Relaxed crystal structures

La4Rh8P9 (Cmcm), relaxed in r2SCAN:
{"group": "Cmcm", "cell": {"a": 13.07, "b": 19.029, "c": 5.787}, "sites": [["La", "4c", 0, 0.1115, 0.25], ["La", "4c", 0, 0.6398, 0.25], ["La", "8g", 0.2252, 0.3644, 0.25], ["Rh", "4c", 0, 0.2914, 0.25], ["Rh", "4c", 0, 0.8159, 0.25], ["Rh", "8e", 0.1807, 0, 0], ["Rh", "8e", 0.3944, 0, 0], ["Rh", "8g", 0.2433, 0.6968, 0.25], ["P", "4c", 0, 0.4272, 0.25], ["P", "8g", 0.0798, 0.9362, 0.25], ["P", "8g", 0.2175, 0.5706, 0.25], ["P", "16h", 0.1242, 0.2408, 0.5021]]}

RhPbP (P4/nmm), relaxed in r2SCAN:
{"group": "P4/nmm", "origin": 2, "cell": {"a": 4.139, "c": 6.995}, "sites": [["Rh", "2a", 0.75, 0.25, 0], ["P", "2c", 0.25, 0.25, 0.8336], ["Pb", "2c", 0.25, 0.25, 0.351]]}

Rh7Zn4P6 (Im-3m), relaxed in r2SCAN:
{"group": "Im-3m", "cell": {"a": 7.777}, "sites": [["Zn", "8c", 0.25, 0.25, 0.25], ["Rh", "2a", 0, 0, 0], ["Rh", "12d", 0.25, 0, 0.5], ["P", "12e", 0.317, 0, 0]]}

Mg4Rh4Pd3P6 (Pm-3n), relaxed in r2SCAN:
{"group": "Pm-3n", "cell": {"a": 7.924}, "sites": [["Mg", "8e", 0.25, 0.25, 0.25], ["Rh", "2a", 0, 0, 0], ["Rh", "6c", 0.25, 0, 0.5], ["Pd", "6d", 0.25, 0.5, 0], ["P", "12f", 0.3161, 0, 0]]}

Mg4Rh4Ir3P6 (Pm-3n), relaxed in PBEsol:
{"group": "Pm-3n", "cell": {"a": 7.839}, "sites": [["Mg", "8e", 0.25, 0.25, 0.25], ["Rh", "2a", 0, 0, 0], ["Rh", "6c", 0.25, 0, 0.5], ["Ir", "6d", 0.25, 0.5, 0], ["P", "12f", 0.319, 0, 0]]}

Sc2Mg2Rh7P6 (Pn-3m), relaxed in r2SCAN:
{"group": "Pn-3m", "origin": 1, "cell": {"a": 7.895}, "sites": [["Mg", "4b", 0.25, 0.25, 0.25], ["Sc", "4c", 0.75, 0.75, 0.75], ["Rh", "2a", 0, 0, 0], ["Rh", "12f", 0.25, 0, 0.5], ["P", "12g", 0.3208, 0, 0]]}

Mg4Rh7P6 (Im-3m), relaxed in PBEsol:
{"group": "Im-3m", "cell": {"a": 7.811}, "sites": [["Mg", "8c", 0.25, 0.25, 0.25], ["Rh", "2a", 0, 0, 0], ["Rh", "12d", 0.25, 0, 0.5], ["P", "12e", 0.3186, 0, 0]]}
